LuWO4 (Cmmm)

LuWO4 was modelled from ScWO4 (Cmmm; itself a constructed crystal) by replacing Sc by Lu.

Method
Structure relaxed by PBEsol in our DFT code. Relaxed separately: the hybrid HSE06 (our DFT code), the machine-learned potential MACE-MPA-0 and r2SCAN (our DFT code).

Computing times, on virtual CPUs of a shared AMD EPYC server
Method | k-points | One run
PBEsol (our DFT code) | 7×7×12 | 27 s on 1 CPU
r2SCAN (our DFT code) | 7×7×12 | 30 s on 1 CPU
TM (VASP) | 7×7×12 | not given
HSE06 (our DFT code) | 7×7×11 | 2.6 min on 4 CPUs
MACE-MPA-0 | n/a | under 1 s on 1 CPU
One run is the wall time to compute the 6-atom cell from scratch, at fixed geometry with those k-points, plus any analysis of its bands, orbitals and charges, which differs between methods.

HSE06 tends to make a metal's bands too wide and its moments too large, so a GGA is often nearer to measurement. The density of states is a broadened average over interpolated bands, and can be 20% or more from the value at the Fermi level itself.

Properties
Property | PBEsol | HSE06 | MACE-MPA-0 | r2SCAN
Formation energy (eV/atom) | −2.647 | −2.603 | n/a | −2.820
Volume per atom (Å³) | 12.43 | 12.55 | 13.06 | 12.53
Bulk modulus (GPa) | 201 | n/a | 182 | 207
Density of states at E_F (states/eV per atom) | 0.47 | 0.36 | n/a | 0.42
Shear modulus (GPa) | 76 | n/a | 77 | 84
Debye temperature from elasticity (K) | 409 | n/a | 414 | 431
Highest phonon at Γ (cm⁻¹) | 790 | 832 | 761 | 819

It has no band gap in PBEsol, and the states at the Fermi level are mainly W d. It has none in HSE06 either.

Stability
At 0 K, PBEsol finds no imaginary vibration at the zone centre.

Structure
The crystal is orthorhombic (Cmmm). Its primitive cell in extended XYZ format, in Å:
6
Lattice="3.3614 -3.4211 0 3.3614 3.4211 0 0 0 3.2438" pbc="T T T"
O 1.465 0 1.622
O 5.258 0 1.622
O 3.361 -1.215 0
O 3.361 1.215 0
Lu 0 0 0
W 3.361 0 1.622